Relaxed structures from a DFT study of interstitial O inside the layer in free-standing monolayer BiOCl

They can include metastable forms and reference structures, such as a clean host or a free molecule. Learned potentials proposed many of the starting structures, and made any amorphous part.

A slab (Bi50Cl50O51), relaxed in HSE06:
151
Lattice="19.2772 0 0 0 19.2772 0 0 0 21" pbc="T T F"
Cl 0.004 4.053 7.698
Cl -0.001 19.075 7.698
Cl 7.72 0.011 7.849
Cl 11.559 0.012 7.848
Cl 7.721 3.845 7.848
Cl 11.56 3.845 7.848
Cl 3.88 3.891 7.81
Cl 15.399 3.89 7.81
Cl 3.856 7.716 7.846
Cl 7.717 7.711 7.849
Cl 11.563 7.709 7.849
Cl 15.423 7.712 7.845
Cl -0.001 11.565 7.838
Cl 3.865 11.566 7.833
Cl 7.716 11.567 7.843
Cl 11.563 11.565 7.842
Cl 15.412 11.564 7.832
Cl 3.855 15.417 7.846
Cl 7.717 15.422 7.849
Cl 11.562 15.422 7.849
Cl 15.421 15.416 7.845
Cl 3.879 19.24 7.811
Cl 15.399 19.241 7.811
Cl -0.001 7.727 7.856
Cl -0.001 15.402 7.856
Bi 2.1 1.931 9.108
Bi 17.175 1.931 9.109
Bi 1.904 5.759 9.234
Bi 17.367 5.763 9.233
Bi 1.942 9.637 9.222
Bi 5.791 9.637 9.236
Bi 9.639 9.637 9.245
Bi 13.487 9.639 9.235
Bi 17.335 9.639 9.222
Bi 1.941 13.497 9.222
Bi 5.791 13.495 9.236
Bi 9.639 13.496 9.245
Bi 13.487 13.496 9.236
Bi 17.335 13.498 9.222
Bi 1.907 17.375 9.234
Bi 17.371 17.376 9.233
Bi 5.857 1.928 9.258
Bi 9.638 1.928 9.259
Bi 13.419 1.928 9.257
Bi 5.779 5.782 9.261
Bi 9.638 5.785 9.259
Bi 13.495 5.783 9.259
Bi 9.639 17.347 9.259
Bi 5.781 17.351 9.26
Bi 13.498 17.352 9.26
O 0 1.927 9.802
O 1.896 0.03 10.5
O 5.799 0.004 10.504
O 13.479 0.005 10.504
O 17.381 0.031 10.5
O 3.875 1.927 10.486
O 7.721 1.928 10.516
O 11.557 1.928 10.516
O 15.402 1.929 10.487
O 1.897 3.824 10.498
O 17.381 3.825 10.5
O 5.798 3.851 10.504
O 9.639 3.86 10.514
O 13.479 3.851 10.504
O -0.001 5.803 10.513
O 3.851 5.779 10.501
O 7.713 5.789 10.514
O 11.565 5.789 10.514
O 15.426 5.779 10.5
O 1.923 7.727 10.498
O 5.785 7.712 10.502
O 9.639 7.714 10.51
O 13.493 7.712 10.501
O 17.353 7.726 10.496
O -0.001 9.648 10.486
O 3.861 9.641 10.488
O 7.711 9.638 10.502
O 11.567 9.638 10.501
O 15.416 9.641 10.488
O 1.932 11.566 10.488
O 5.787 11.566 10.494
O 9.64 11.566 10.502
O 13.491 11.566 10.493
O 17.344 11.566 10.488
O -0.001 13.484 10.485
O 3.861 13.492 10.489
O 7.712 13.494 10.502
O 11.567 13.494 10.502
O 15.415 13.492 10.489
O 1.923 15.406 10.498
O 5.785 15.42 10.501
O 9.64 15.419 10.51
O 13.493 15.421 10.501
O 17.353 15.406 10.498
O -0.001 17.329 10.514
O 7.714 17.344 10.514
O 11.565 17.345 10.514
O 3.852 17.353 10.5
O 15.426 17.354 10.501
O 9.639 19.273 10.514
O 0 1.927 11.198
Bi 3.853 7.708 11.742
Bi 15.422 7.71 11.742
Bi -0.001 7.786 11.743
Bi -0.001 11.567 11.742
Bi 3.857 11.567 11.743
Bi 15.42 11.568 11.743
Bi 0 15.348 11.743
Bi 3.854 15.425 11.742
Bi 15.424 15.426 11.742
Bi 3.831 0.022 11.767
Bi 15.446 0.023 11.767
Bi 3.828 3.835 11.767
Bi 15.441 3.836 11.768
Bi 7.707 3.869 11.78
Bi 11.567 3.87 11.78
Bi 7.71 7.718 11.767
Bi 11.567 7.719 11.767
Bi 7.71 11.566 11.759
Bi 11.568 11.567 11.759
Bi 7.711 15.415 11.767
Bi 11.568 15.415 11.767
Bi 7.709 19.263 11.78
Bi 11.569 19.263 11.78
Bi 19.269 4.029 11.891
Bi 0 19.105 11.891
Cl 5.801 1.927 13.146
Cl 13.48 1.929 13.146
Cl 9.641 1.929 13.165
Cl 1.963 5.805 13.189
Cl 5.788 5.782 13.157
Cl 9.641 5.792 13.17
Cl 13.494 5.78 13.157
Cl 17.315 5.806 13.191
Cl 1.914 9.646 13.154
Cl 5.784 9.644 13.153
Cl 9.64 9.641 13.16
Cl 13.496 9.641 13.153
Cl 17.359 9.645 13.154
Cl 1.916 13.485 13.154
Cl 5.783 13.489 13.153
Cl 9.64 13.49 13.16
Cl 13.494 13.488 13.153
Cl 17.359 13.485 13.154
Cl 1.962 17.324 13.19
Cl 9.64 17.341 13.17
Cl 17.314 17.325 13.19
Cl 5.787 17.35 13.157
Cl 13.491 17.351 13.157
Cl 2.128 1.923 13.302
Cl 17.153 1.928 13.302

A slab (Bi50Cl50O51), relaxed in HSE06:
151
Lattice="19.2772 0 0 0 19.2772 0 0 0 21" pbc="T T F"
Cl 15.358 15.426 7.744
Cl 3.912 19.263 7.745
Cl 0.117 0.066 7.831
Cl 3.9 3.911 7.837
Cl 7.721 3.869 7.84
Cl 11.562 3.852 7.846
Cl 3.849 7.729 7.845
Cl 7.711 7.726 7.837
Cl 11.558 7.691 7.837
Cl 15.422 7.688 7.845
Cl 11.548 11.546 7.84
Cl 15.371 11.504 7.838
Cl 7.706 11.564 7.846
Cl 19.151 15.345 7.829
Cl 7.714 15.43 7.848
Cl 11.554 19.26 7.847
Cl 15.393 0.034 7.854
Cl 15.427 3.849 7.861
Cl 19.267 3.888 7.866
Cl 19.275 7.709 7.857
Cl 0.004 11.527 7.867
Cl 3.843 11.567 7.862
Cl 3.877 15.38 7.855
Cl 11.542 15.427 7.851
Cl 7.726 19.262 7.851
Bi 17.143 17.138 9.135
Bi 2.127 17.554 9.137
Bi 1.953 1.98 9.248
Bi 17.348 5.75 9.239
Bi 1.948 5.811 9.241
Bi 5.8 5.807 9.239
Bi 9.641 5.786 9.245
Bi 13.485 5.767 9.242
Bi 5.786 9.647 9.243
Bi 9.629 9.628 9.245
Bi 13.47 9.607 9.239
Bi 17.322 9.604 9.241
Bi 1.922 9.664 9.239
Bi 17.317 13.435 9.248
Bi 9.651 1.933 9.257
Bi 13.505 1.92 9.252
Bi 17.366 1.879 9.286
Bi 5.823 1.979 9.255
Bi 13.447 13.435 9.255
Bi 1.905 13.535 9.287
Bi 5.765 13.495 9.253
Bi 9.619 13.482 9.257
Bi 5.85 17.339 9.251
Bi 9.635 17.346 9.253
Bi 13.42 17.353 9.25
O 2.2 0.116 10.38
O 17.072 15.299 10.38
O 5.788 0.014 10.492
O 9.637 0.003 10.512
O 0.047 1.932 10.548
O 7.716 1.94 10.515
O 11.558 1.935 10.514
O 15.411 1.925 10.508
O 3.94 2.024 10.524
O 17.363 3.838 10.52
O 1.945 3.897 10.532
O 5.828 3.902 10.504
O 9.636 3.86 10.505
O 13.488 3.854 10.511
O 0.001 5.788 10.504
O 3.874 5.806 10.498
O 7.724 5.806 10.509
O 11.56 5.775 10.502
O 15.42 5.765 10.504
O 1.93 7.714 10.505
O 5.785 7.73 10.507
O 9.635 7.707 10.505
O 13.485 7.685 10.507
O 17.341 7.701 10.505
O 7.71 9.64 10.502
O 11.546 9.609 10.508
O 15.396 9.609 10.497
O 19.27 9.627 10.504
O 3.85 9.65 10.504
O 13.442 11.513 10.504
O 17.325 11.517 10.532
O 1.907 11.577 10.52
O 5.781 11.561 10.511
O 9.634 11.554 10.506
O 15.33 13.39 10.524
O 3.859 13.489 10.508
O 7.712 13.48 10.514
O 11.554 13.474 10.514
O 19.224 13.483 10.549
O 5.808 15.417 10.502
O 9.633 15.411 10.512
O 13.482 15.4 10.492
O 3.887 17.332 10.503
O 11.553 17.338 10.516
O 7.716 17.353 10.517
O 15.383 17.36 10.502
O 13.461 19.274 10.501
O 17.365 0.05 10.607
O 1.905 15.364 10.608
O 18.793 16.844 10.574
O 0.479 17.846 10.578
Bi 3.903 0.072 11.746
Bi 15.367 15.343 11.745
Bi 7.725 0.012 11.774
Bi 11.567 0.009 11.783
Bi 15.416 3.846 11.755
Bi 0.032 3.921 11.77
Bi 3.892 3.897 11.774
Bi 7.729 3.883 11.775
Bi 11.57 3.852 11.77
Bi 3.857 7.731 11.758
Bi 7.712 7.718 11.767
Bi 11.558 7.696 11.767
Bi 15.413 7.683 11.758
Bi 19.273 7.707 11.764
Bi 11.542 11.531 11.774
Bi 15.378 11.518 11.774
Bi 19.238 11.494 11.77
Bi 3.854 11.567 11.755
Bi 7.701 11.562 11.77
Bi 7.703 15.406 11.784
Bi 11.545 15.403 11.773
Bi 3.856 15.46 11.774
Bi 15.413 19.231 11.772
Bi 19.118 0.19 11.961
Bi 0.15 15.226 11.96
Cl 9.634 1.924 13.172
Cl 13.46 1.936 13.168
Cl 1.991 1.978 13.185
Cl 5.82 1.963 13.178
Cl 1.915 5.811 13.178
Cl 5.805 5.816 13.175
Cl 9.637 5.789 13.175
Cl 13.495 5.769 13.167
Cl 17.357 5.787 13.166
Cl 1.914 9.63 13.165
Cl 5.775 9.647 13.167
Cl 9.632 9.628 13.175
Cl 13.465 9.6 13.175
Cl 17.356 9.605 13.178
Cl 17.281 13.438 13.184
Cl 5.81 13.477 13.168
Cl 9.635 13.49 13.171
Cl 13.45 13.451 13.177
Cl 1.955 17.201 13.24
Cl 5.823 17.333 13.161
Cl 9.634 17.344 13.162
Cl 13.447 17.357 13.161
Cl 17.318 17.484 13.234
Cl 17.332 1.975 13.256
Cl 1.938 13.439 13.254

A slab (Bi50Cl50O51, charge -1, net moment 1 μB), relaxed in r2SCAN+rVV10:
151
Lattice="19.2536 0 0 0 19.2536 0 0 0 21" pbc="T T F"
Cl 0.006 4.01 7.689
Cl 0.001 19.09 7.689
Cl 7.714 0.003 7.842
Cl 11.543 0.004 7.843
Cl 7.715 3.847 7.842
Cl 11.543 3.846 7.843
Cl 3.892 3.888 7.8
Cl 15.366 3.885 7.802
Cl 0 7.713 7.842
Cl 3.852 7.702 7.836
Cl 7.708 7.7 7.839
Cl 11.55 7.698 7.839
Cl 15.404 7.697 7.836
Cl 0 11.552 7.824
Cl 3.86 11.552 7.821
Cl 7.707 11.552 7.832
Cl 11.55 11.551 7.832
Cl 15.394 11.551 7.821
Cl 0 15.388 7.842
Cl 3.853 15.403 7.836
Cl 7.708 15.403 7.84
Cl 11.548 15.404 7.84
Cl 15.402 15.403 7.837
Cl 3.893 19.215 7.8
Cl 15.364 19.217 7.803
Bi 2.091 1.925 9.098
Bi 17.162 1.928 9.102
Bi 1.906 5.751 9.23
Bi 17.345 5.755 9.231
Bi 1.94 9.623 9.214
Bi 5.784 9.625 9.23
Bi 9.627 9.625 9.239
Bi 13.472 9.627 9.23
Bi 17.317 9.626 9.214
Bi 1.938 13.48 9.214
Bi 5.783 13.478 9.23
Bi 9.628 13.479 9.239
Bi 13.472 13.479 9.23
Bi 17.317 13.481 9.215
Bi 1.909 17.352 9.231
Bi 17.348 17.353 9.231
Bi 5.838 1.925 9.254
Bi 9.626 1.924 9.257
Bi 13.414 1.925 9.254
Bi 5.775 5.773 9.252
Bi 9.626 5.775 9.253
Bi 13.477 5.776 9.252
Bi 5.777 17.329 9.252
Bi 9.627 17.328 9.253
Bi 13.479 17.33 9.252
O 0.001 1.923 9.791
O 1.892 0.035 10.499
O 5.789 0.002 10.507
O 13.466 0.002 10.508
O 17.364 0.036 10.502
O 3.877 1.925 10.487
O 7.711 1.925 10.52
O 11.543 1.925 10.521
O 15.378 1.925 10.489
O 1.891 3.814 10.497
O 5.789 3.848 10.506
O 13.466 3.848 10.508
O 17.365 3.814 10.501
O 9.627 3.854 10.516
O 0.001 5.799 10.511
O 3.844 5.769 10.499
O 7.705 5.781 10.514
O 11.55 5.78 10.515
O 15.411 5.767 10.5
O 1.923 7.713 10.493
O 5.778 7.703 10.5
O 9.628 7.706 10.51
O 13.477 7.702 10.5
O 17.331 7.712 10.492
O 0 9.636 10.48
O 3.856 9.629 10.485
O 7.702 9.626 10.5
O 11.554 9.626 10.501
O 15.399 9.629 10.486
O 1.929 11.552 10.484
O 5.781 11.552 10.492
O 9.628 11.551 10.501
O 13.474 11.552 10.492
O 17.326 11.552 10.484
O 0.001 13.468 10.48
O 3.856 13.474 10.486
O 7.702 13.477 10.501
O 11.553 13.477 10.501
O 15.399 13.474 10.486
O 1.924 15.391 10.493
O 5.779 15.4 10.501
O 9.628 15.398 10.51
O 13.476 15.401 10.501
O 17.331 15.391 10.493
O 0.001 17.303 10.512
O 3.845 17.335 10.499
O 7.705 17.323 10.515
O 11.55 17.323 10.516
O 15.41 17.336 10.501
O 9.627 19.25 10.516
O 0.007 1.925 11.207
Bi 3.85 7.699 11.748
Bi 15.404 7.703 11.748
Bi 0.001 7.765 11.746
Bi 0.002 11.552 11.743
Bi 3.852 11.552 11.747
Bi 15.404 11.553 11.748
Bi 0.001 15.34 11.747
Bi 3.851 15.403 11.748
Bi 15.405 15.404 11.749
Bi 3.827 0.018 11.769
Bi 15.426 0.018 11.771
Bi 3.823 3.832 11.769
Bi 15.422 3.834 11.77
Bi 7.696 3.862 11.785
Bi 11.552 3.863 11.786
Bi 7.701 7.707 11.771
Bi 11.553 7.708 11.771
Bi 7.7 11.551 11.763
Bi 11.555 11.552 11.763
Bi 7.701 15.396 11.771
Bi 11.554 15.396 11.771
Bi 7.699 19.241 11.786
Bi 11.554 19.241 11.786
Bi 19.246 4.017 11.9
Bi -0.002 19.088 11.9
Cl 5.791 1.925 13.157
Cl 9.628 1.926 13.177
Cl 13.467 1.925 13.159
Cl 1.965 5.811 13.197
Cl 5.777 5.777 13.164
Cl 9.628 5.786 13.18
Cl 13.482 5.774 13.165
Cl 17.294 5.812 13.199
Cl 1.919 9.636 13.158
Cl 5.774 9.632 13.161
Cl 9.628 9.63 13.169
Cl 13.482 9.63 13.162
Cl 17.333 9.635 13.158
Cl 1.921 13.467 13.158
Cl 5.774 13.472 13.162
Cl 9.628 13.472 13.169
Cl 13.481 13.472 13.162
Cl 17.333 13.467 13.158
Cl 1.963 17.29 13.197
Cl 5.774 17.327 13.164
Cl 9.627 17.318 13.181
Cl 13.481 17.328 13.165
Cl 17.293 17.29 13.199
Cl 2.092 1.924 13.311
Cl 17.173 1.923 13.311

A slab (Bi50Cl50O51, charge -2), relaxed in r2SCAN+rVV10:
151
Lattice="19.2536 0 0 0 19.2536 0 0 0 21" pbc="T T F"
Cl 3.871 0.005 7.827
Cl 15.375 0.025 7.812
Cl 3.837 3.84 7.832
Cl 0.014 3.871 7.81
Cl 7.686 3.853 7.813
Cl 11.51 3.89 7.811
Cl 15.382 3.914 7.767
Cl 3.842 7.694 7.828
Cl 7.689 7.704 7.816
Cl 11.541 7.723 7.822
Cl 15.408 7.72 7.833
Cl 19.243 7.703 7.836
Cl 3.863 11.525 7.821
Cl 7.715 11.544 7.816
Cl 15.414 11.545 7.835
Cl 19.249 11.528 7.832
Cl 11.561 11.554 7.828
Cl 0.022 15.333 7.765
Cl 3.893 15.357 7.811
Cl 7.717 15.395 7.812
Cl 11.566 15.408 7.832
Cl 15.389 15.377 7.81
Cl 0.029 19.221 7.811
Cl 11.533 19.243 7.827
Cl 7.702 19.251 7.817
Bi 17.241 2.124 9.145
Bi 17.415 17.125 9.144
Bi 5.754 1.926 9.219
Bi 9.609 1.943 9.222
Bi 13.445 1.972 9.24
Bi 5.764 5.776 9.235
Bi 9.604 5.796 9.232
Bi 5.779 9.616 9.243
Bi 9.624 9.632 9.243
Bi 5.8 13.452 9.231
Bi 9.64 13.473 9.235
Bi 1.958 17.276 9.239
Bi 5.794 17.306 9.221
Bi 9.649 17.323 9.219
Bi 1.879 1.897 9.253
Bi 1.916 5.765 9.258
Bi 13.438 5.815 9.252
Bi 17.32 5.843 9.258
Bi 1.929 9.608 9.26
Bi 13.474 9.64 9.26
Bi 17.329 9.624 9.266
Bi 1.966 13.433 9.251
Bi 17.337 13.405 9.257
Bi 13.487 13.483 9.257
Bi 13.524 17.352 9.253
O 9.619 0.004 10.484
O 13.466 0.03 10.521
O 16.831 0.491 10.535
O 3.843 1.906 10.501
O 7.694 1.926 10.487
O 11.526 1.942 10.511
O 19.239 1.898 10.538
O 15.272 2.12 10.457
O 1.909 3.837 10.507
O 5.763 3.846 10.492
O 9.608 3.864 10.488
O 13.397 3.923 10.511
O 17.318 3.883 10.506
O 3.845 5.768 10.506
O 7.686 5.778 10.499
O 11.511 5.813 10.505
O 15.383 5.792 10.501
O 19.245 5.784 10.513
O 1.927 7.693 10.519
O 5.771 7.694 10.503
O 9.609 7.714 10.505
O 13.461 7.714 10.522
O 17.322 7.709 10.529
O 0.005 9.619 10.523
O 3.858 9.614 10.51
O 7.702 9.624 10.504
O 11.545 9.634 10.51
O 15.398 9.629 10.523
O 1.942 11.535 10.522
O 5.795 11.534 10.504
O 17.335 11.54 10.529
O 9.633 11.554 10.503
O 13.476 11.555 10.519
O 3.893 13.435 10.504
O 0.021 13.457 10.5
O 7.717 13.47 10.498
O 11.559 13.481 10.506
O 15.412 13.465 10.512
O 2.007 15.326 10.509
O 5.795 15.384 10.487
O 9.64 15.403 10.492
O 13.494 15.411 10.506
O 17.338 15.365 10.505
O 0.131 17.127 10.455
O 3.878 17.306 10.51
O 7.709 17.322 10.487
O 11.56 17.342 10.501
O 15.418 17.351 10.538
O 17.829 18.757 10.533
O 1.937 19.218 10.521
O 5.784 19.244 10.484
Bi 3.843 3.84 11.749
Bi 7.682 3.849 11.749
Bi 7.721 15.4 11.749
Bi 11.56 15.408 11.749
Bi 7.702 19.251 11.745
Bi 11.487 0.017 11.753
Bi 19.224 3.831 11.771
Bi 11.509 3.884 11.763
Bi 15.347 3.882 11.764
Bi 0.008 7.689 11.793
Bi 3.853 7.688 11.774
Bi 7.692 7.7 11.766
Bi 11.526 7.719 11.778
Bi 15.383 7.713 11.789
Bi 0.02 11.536 11.788
Bi 3.878 11.529 11.777
Bi 7.712 11.548 11.766
Bi 11.55 11.56 11.774
Bi 15.395 11.56 11.793
Bi 0.056 15.367 11.763
Bi 3.895 15.365 11.761
Bi 15.432 15.417 11.77
Bi 3.917 19.231 11.752
Bi 0.195 0.035 11.905
Bi 15.209 19.214 11.905
Cl 1.953 1.932 13.235
Cl 5.777 1.911 13.174
Cl 9.602 1.917 13.182
Cl 17.366 1.942 13.222
Cl 13.427 1.962 13.216
Cl 1.927 5.773 13.186
Cl 5.768 5.764 13.181
Cl 9.596 5.787 13.189
Cl 13.437 5.811 13.2
Cl 17.334 5.802 13.191
Cl 1.933 9.617 13.198
Cl 5.784 9.615 13.193
Cl 9.62 9.634 13.193
Cl 13.471 9.632 13.199
Cl 17.329 9.624 13.195
Cl 1.966 13.437 13.198
Cl 17.323 13.447 13.191
Cl 5.807 13.462 13.188
Cl 9.635 13.485 13.181
Cl 13.476 13.475 13.185
Cl 1.977 17.285 13.215
Cl 5.801 17.331 13.181
Cl 9.626 17.337 13.174
Cl 13.449 17.316 13.234
Cl 17.293 17.304 13.22

A slab (Bi50Cl50O51), relaxed in r2SCAN+rVV10:
151
Lattice="19.2536 0 0 0 19.2536 0 0 0 21" pbc="T T F"
Cl 0.009 0.01 7.295
Cl 3.861 0.006 7.336
Cl 7.702 0.002 7.347
Cl 11.544 0.006 7.336
Cl 15.391 0.011 7.295
Cl 0.007 3.858 7.336
Cl 3.853 3.852 7.349
Cl 11.551 3.853 7.35
Cl 15.4 3.859 7.336
Cl 0.003 7.702 7.347
Cl 15.402 7.701 7.347
Cl 0.007 11.544 7.335
Cl 11.55 11.549 7.349
Cl 15.398 11.542 7.335
Cl 3.853 11.55 7.349
Cl 0.01 15.394 7.294
Cl 3.862 15.398 7.335
Cl 7.702 15.4 7.347
Cl 11.543 15.396 7.335
Cl 15.39 15.391 7.295
Cl 7.702 3.852 7.353
Cl 3.852 7.701 7.352
Cl 7.702 7.701 7.356
Cl 11.552 7.7 7.353
Cl 7.702 11.55 7.352
Bi 17.332 17.328 8.629
Bi 1.92 1.919 8.725
Bi 5.776 1.922 8.735
Bi 9.628 1.923 8.735
Bi 13.484 1.918 8.726
Bi 17.328 1.936 8.695
Bi 1.924 5.774 8.735
Bi 5.775 5.774 8.74
Bi 9.629 5.774 8.74
Bi 13.479 5.775 8.735
Bi 17.328 5.777 8.733
Bi 1.924 9.626 8.734
Bi 5.775 9.628 8.74
Bi 9.629 9.628 8.74
Bi 13.48 9.627 8.735
Bi 17.328 9.624 8.733
Bi 1.92 13.481 8.725
Bi 5.776 13.479 8.734
Bi 9.628 13.479 8.735
Bi 13.484 13.484 8.725
Bi 17.329 13.467 8.695
Bi 1.937 17.326 8.696
Bi 5.779 17.327 8.733
Bi 9.626 17.328 8.733
Bi 13.47 17.327 8.694
O 17.329 15.41 9.913
O 15.41 17.328 9.913
O 19.246 17.327 9.914
O 17.329 19.245 9.913
O 3.844 1.918 9.994
O 7.702 1.923 10.002
O 11.559 1.919 9.994
O 15.415 1.909 9.981
O 19.243 1.909 9.98
O 1.919 3.843 9.994
O 5.774 3.847 10.004
O 9.63 3.847 10.004
O 13.485 3.843 9.994
O 17.329 3.844 9.984
O -0.001 5.773 10
O 3.847 5.773 10.004
O 7.702 5.774 10.006
O 11.556 5.773 10.004
O 15.406 5.773 10
O 1.924 7.701 10.001
O 5.774 7.701 10.006
O 9.629 7.701 10.006
O 13.481 7.701 10.002
O 17.329 7.701 9.999
O -0.001 9.629 10
O 3.848 9.629 10.004
O 7.702 9.628 10.006
O 11.556 9.629 10.004
O 15.405 9.629 10
O 1.92 11.559 9.994
O 5.774 11.555 10.004
O 9.63 11.555 10.004
O 13.484 11.558 9.994
O 17.329 11.559 9.984
O 3.844 13.484 9.994
O 7.702 13.479 10.002
O 11.559 13.483 9.994
O 15.415 13.492 9.98
O 19.243 13.493 9.98
O 1.911 15.414 9.98
O 5.774 15.404 9.999
O 9.63 15.404 9.999
O 13.493 15.413 9.98
O 3.845 17.328 9.984
O 7.702 17.328 9.999
O 11.559 17.328 9.984
O 1.91 19.241 9.98
O 13.494 19.242 9.981
O 5.775 19.251 10
O 9.63 19.251 9.999
Bi 15.447 15.445 11.216
Bi 19.214 15.442 11.217
Bi 15.447 19.212 11.215
Bi 19.217 19.214 11.215
Bi 7.703 -0.001 11.265
Bi 3.845 3.843 11.264
Bi 7.702 3.847 11.268
Bi 11.558 3.843 11.265
Bi 15.404 3.835 11.255
Bi 19.251 3.835 11.255
Bi 0 7.7 11.265
Bi 3.849 7.7 11.268
Bi 7.702 7.701 11.27
Bi 11.555 7.701 11.268
Bi 15.404 7.701 11.265
Bi -0.002 11.565 11.255
Bi 3.846 11.557 11.265
Bi 7.703 11.555 11.268
Bi 11.56 11.558 11.265
Bi 15.406 11.568 11.255
Bi 3.837 15.403 11.255
Bi 7.703 15.403 11.265
Bi 11.57 15.405 11.255
Bi 3.838 19.25 11.255
Bi 11.57 19.249 11.256
O 17.321 17.322 12.007
Cl 1.906 1.906 12.63
Cl 5.767 1.919 12.649
Cl 9.636 1.92 12.649
Cl 13.495 1.907 12.63
Cl 17.328 1.885 12.632
Cl 1.92 5.767 12.649
Cl 13.485 5.766 12.649
Cl 17.33 5.764 12.646
Cl 1.919 9.637 12.649
Cl 13.484 9.635 12.649
Cl 17.329 9.639 12.646
Cl 1.908 13.498 12.629
Cl 5.767 13.483 12.649
Cl 9.635 13.482 12.649
Cl 13.494 13.493 12.63
Cl 17.328 13.519 12.632
Cl 1.885 17.328 12.632
Cl 5.765 17.329 12.646
Cl 9.637 17.328 12.646
Cl 13.515 17.328 12.631
Cl 5.772 5.772 12.653
Cl 9.631 5.772 12.653
Cl 5.772 9.63 12.653
Cl 9.631 9.63 12.653
Cl 17.321 17.326 13.706

A slab (Bi50Cl50O51), relaxed in HSE06:
151
Lattice="19.2772 0 0 0 19.2772 0 0 0 21" pbc="T T F"
Cl 0.006 0.006 7.274
Cl 3.864 0.006 7.311
Cl 7.711 0.002 7.32
Cl 11.559 0.006 7.31
Cl 15.411 0.011 7.275
Cl 0.005 3.861 7.311
Cl 3.858 3.857 7.322
Cl 7.71 3.858 7.324
Cl 11.565 3.859 7.322
Cl 15.422 3.862 7.311
Cl 0.004 7.712 7.32
Cl 3.856 7.712 7.324
Cl 7.711 7.71 7.327
Cl 11.566 7.71 7.325
Cl 15.423 7.711 7.32
Cl 0.007 11.561 7.311
Cl 3.857 11.566 7.322
Cl 7.71 11.564 7.324
Cl 11.564 11.562 7.322
Cl 15.419 11.558 7.31
Cl 0.008 15.417 7.274
Cl 3.865 15.419 7.311
Cl 7.711 15.419 7.32
Cl 11.559 15.417 7.31
Cl 15.409 15.409 7.275
Bi 17.358 17.351 8.626
Bi 1.925 1.922 8.71
Bi 5.784 1.924 8.718
Bi 9.641 1.925 8.719
Bi 13.5 1.919 8.712
Bi 17.346 1.939 8.685
Bi 1.925 5.782 8.718
Bi 5.782 5.78 8.722
Bi 9.641 5.781 8.722
Bi 13.495 5.783 8.719
Bi 17.348 5.785 8.718
Bi 1.927 9.636 8.718
Bi 5.783 9.64 8.722
Bi 9.642 9.641 8.722
Bi 13.497 9.641 8.719
Bi 17.349 9.636 8.718
Bi 1.923 13.495 8.71
Bi 5.784 13.497 8.718
Bi 9.642 13.496 8.719
Bi 13.503 13.503 8.712
Bi 17.348 13.483 8.686
Bi 1.938 17.346 8.685
Bi 5.787 17.349 8.718
Bi 9.64 17.349 8.718
Bi 13.489 17.347 8.684
O 17.35 15.429 9.903
O 15.429 17.349 9.901
O 19.269 17.349 9.902
O 17.349 19.269 9.903
O 5.782 -0.002 9.976
O 9.642 -0.001 9.975
O 3.85 1.921 9.97
O 7.712 1.926 9.977
O 11.574 1.922 9.97
O 15.433 1.914 9.959
O 19.269 1.911 9.96
O 1.922 3.848 9.97
O 13.501 3.85 9.971
O 17.351 3.85 9.962
O 5.781 3.852 9.978
O 9.641 3.853 9.979
O -0.001 5.781 9.975
O 3.852 5.78 9.979
O 7.711 5.781 9.98
O 11.57 5.781 9.978
O 15.425 5.781 9.976
O 1.926 7.71 9.977
O 5.781 7.711 9.98
O 9.641 7.711 9.981
O 13.497 7.71 9.978
O 17.35 7.712 9.975
O 0 9.641 9.976
O 3.853 9.641 9.979
O 7.711 9.64 9.98
O 11.57 9.64 9.979
O 15.424 9.641 9.975
O 1.922 11.573 9.969
O 5.781 11.569 9.979
O 9.641 11.569 9.979
O 13.501 11.572 9.971
O 17.351 11.572 9.963
O 3.85 13.5 9.97
O 7.712 13.496 9.977
O 11.573 13.499 9.971
O 15.434 13.506 9.959
O 19.269 13.51 9.959
O 1.913 15.432 9.959
O 5.783 15.423 9.975
O 9.641 15.423 9.975
O 13.507 15.432 9.958
O 3.851 17.35 9.962
O 7.712 17.349 9.975
O 11.573 17.35 9.962
O 1.912 19.267 9.959
O 13.508 19.267 9.959
Bi 7.715 -0.001 11.233
Bi 3.851 3.849 11.231
Bi 11.571 3.849 11.233
Bi 15.42 3.842 11.225
Bi 19.274 3.842 11.225
Bi 7.712 3.853 11.234
Bi 0 7.709 11.233
Bi 3.855 7.71 11.234
Bi 7.712 7.711 11.235
Bi 11.568 7.712 11.234
Bi 15.422 7.712 11.233
Bi 0 11.574 11.225
Bi 3.853 11.57 11.231
Bi 7.713 11.568 11.234
Bi 11.574 11.572 11.234
Bi 15.424 11.583 11.224
Bi 3.845 15.421 11.225
Bi 7.716 15.422 11.232
Bi 11.586 15.422 11.224
Bi 15.471 15.468 11.195
Bi 19.247 15.45 11.188
Bi 15.466 19.236 11.192
Bi 19.25 19.247 11.185
Bi 3.847 19.273 11.225
Bi 11.586 19.274 11.224
O 17.292 17.336 12.048
Cl 1.91 1.91 12.611
Cl 5.774 1.922 12.627
Cl 9.646 1.924 12.627
Cl 13.505 1.917 12.612
Cl 17.352 1.892 12.613
Cl 1.923 5.775 12.628
Cl 5.778 5.779 12.631
Cl 9.642 5.779 12.631
Cl 13.502 5.774 12.628
Cl 17.353 5.774 12.626
Cl 1.921 9.649 12.628
Cl 5.778 9.642 12.631
Cl 9.641 9.641 12.631
Cl 13.499 9.645 12.628
Cl 17.353 9.65 12.626
Cl 1.911 13.515 12.61
Cl 5.773 13.5 12.628
Cl 9.644 13.497 12.627
Cl 13.501 13.502 12.613
Cl 17.35 13.533 12.613
Cl 13.525 17.349 12.614
Cl 1.891 17.351 12.61
Cl 5.771 17.351 12.626
Cl 9.646 17.351 12.625
Cl 17.328 17.346 13.726
